Relaxed surfaces of AgS2O6F2 (P21/c)

Miller indices refer to the conventional cell with roughly a = 10.6 Å, b = 8.0 Å, c = 9.3 Å, beta = 113.7°. A slab's termination, or an adsorbate's site, needn't be the most stable one. Unless it was free, the lattice is the bulk crystal's, which may come from another functional.

A (210) slab (12 Ag, 24 F, 72 O and 24 S atoms, net moment 7.8 μB), relaxed in r2SCAN+rVV10 with the first 46 atoms held:
132
Lattice="8.8621 0 0 -4.056 17.9492 0 0 0 26.2296" pbc="T T F"
Ag 4.806 4.691 11.143
Ag -1.653 13.666 11.143
O 1.187 7.685 11.562
O 3.467 16.805 11.571
O 5.618 6.944 12.002
O 0.057 12.701 12.01
O -0.964 15.858 12.135
O 6.206 3.374 12.166
F 6.146 9.245 12.298
O 1.775 2.904 12.446
F -0.663 4.652 12.393
O -2.277 17.877 12.351
O 3.879 8.552 12.525
F 3.841 13.855 12.505
F 5.844 0.259 12.553
O 4.488 11.574 12.68
O 3.402 4.671 12.781
S 5.231 8.077 12.78
S 2.889 17.132 12.837
S 0.8 7.828 12.928
O -2.754 13.326 13.006
S -1.542 16.814 13.026
Ag 0.375 1.377 13.115
Ag 2.778 10.351 13.115
S 7.098 3.888 13.203
O -0.552 7.377 13.224
S 4.757 12.874 13.301
S 2.667 3.57 13.393
S 0.325 12.626 13.449
O 2.154 16.031 13.448
O 1.069 9.129 13.549
F 3.768 2.494 13.677
F 1.715 6.847 13.724
O 1.677 12.151 13.705
F -2.643 16.051 13.837
O 3.782 17.798 13.784
O 7.833 2.826 13.879
F -0.59 11.458 13.931
O 6.521 4.845 14.095
O -0.649 17.328 14.063
O 5.5 8.002 14.219
O -0.062 13.758 14.228
O 2.089 3.897 14.659
O 4.369 13.018 14.668
Ag 7.209 7.037 15.086
Ag 0.75 16.011 15.086
Ag 2.81 2.655 7.482
O 1.053 14.668 7.589
O -1.297 5.849 7.715
O 2.861 4.85 7.907
O 4.213 0.92 8.035
O 5.666 13.582 8.035
O 6.507 9.749 8.313
F -2.661 15.9 8.346
O 1.641 6.814 8.469
O 1.673 9.613 8.526
F -0.716 11.472 8.477
O 3.932 15.206 8.498
F 7.967 2.556 8.601
O 3.428 11.223 8.638
O 8.547 0.247 8.696
F 5.72 7.019 8.699
S 5.285 14.712 8.797
S 2.358 5.652 8.991
S 6.943 6.091 8.968
S 0.793 14.569 8.979
O 1.342 1.928 9.102
Ag 2.875 16.919 9.208
Ag 0.351 8.25 9.301
S -1.69 10.548 9.278
O -0.563 14.172 9.334
S 4.544 1.183 9.422
S -0.009 1.519 9.38
S 2.719 10.256 9.396
F 1.675 13.409 9.536
O 6.352 4.925 9.616
F 3.707 9.058 9.635
F 1.246 4.796 9.678
O 5.889 0.749 9.797
O 1.218 15.726 9.795
O 4.238 2.508 9.895
O -1.11 6.866 9.937
O 3.291 5.952 10.056
O -0.727 9.767 10.139
O -2.425 11.421 10.146
F 3.614 0.233 10.234
O 5.503 14.657 10.25
O 8.422 1.614 10.739
O 2.218 10.58 10.698
O 1.176 1.135 15.486
O 3.397 10.216 15.588
O 0.11 6.063 16
F 6.079 2.566 16.065
O -1.103 9.268 16.101
O 2.223 14.795 16.14
O 5.502 0.268 16.194
O -2.475 11.26 16.167
O -2.268 14.229 16.325
F 4.182 16.12 16.303
O 3.81 1.895 16.367
F 3.798 7.05 16.404
O 4.402 4.756 16.494
F 1.585 11.358 16.651
S 5.2 1.518 16.823
O -0.561 15.863 16.798
S 0.759 1.14 16.856
O 6.058 6.457 16.864
S -1.92 10.136 16.918
S 2.894 10.514 16.892
Ag 2.791 3.536 17.033
Ag 5.128 12.825 16.962
O 8.26 0.909 17.19
S 4.7 6.037 17.179
S 3.108 15.367 17.163
F 5.68 9.267 17.271
F -0.226 13.562 17.347
S -1.293 14.713 17.322
S 0.281 5.69 17.397
F -2.475 17.945 17.524
O 1.239 2.349 17.612
F -0.654 4.473 17.596
O 1.625 5.187 17.687
O 2.448 9.399 17.696
O 3.726 11.416 17.704
O 3.893 14.316 17.828
O 2.547 16.301 18.066
O 5.422 1.737 18.204
O -1.354 10.476 18.204
O -0.149 6.655 18.372
Ag 0.376 8.885 18.35
O 4.332 6.109 18.545
O -1.776 14.842 18.649
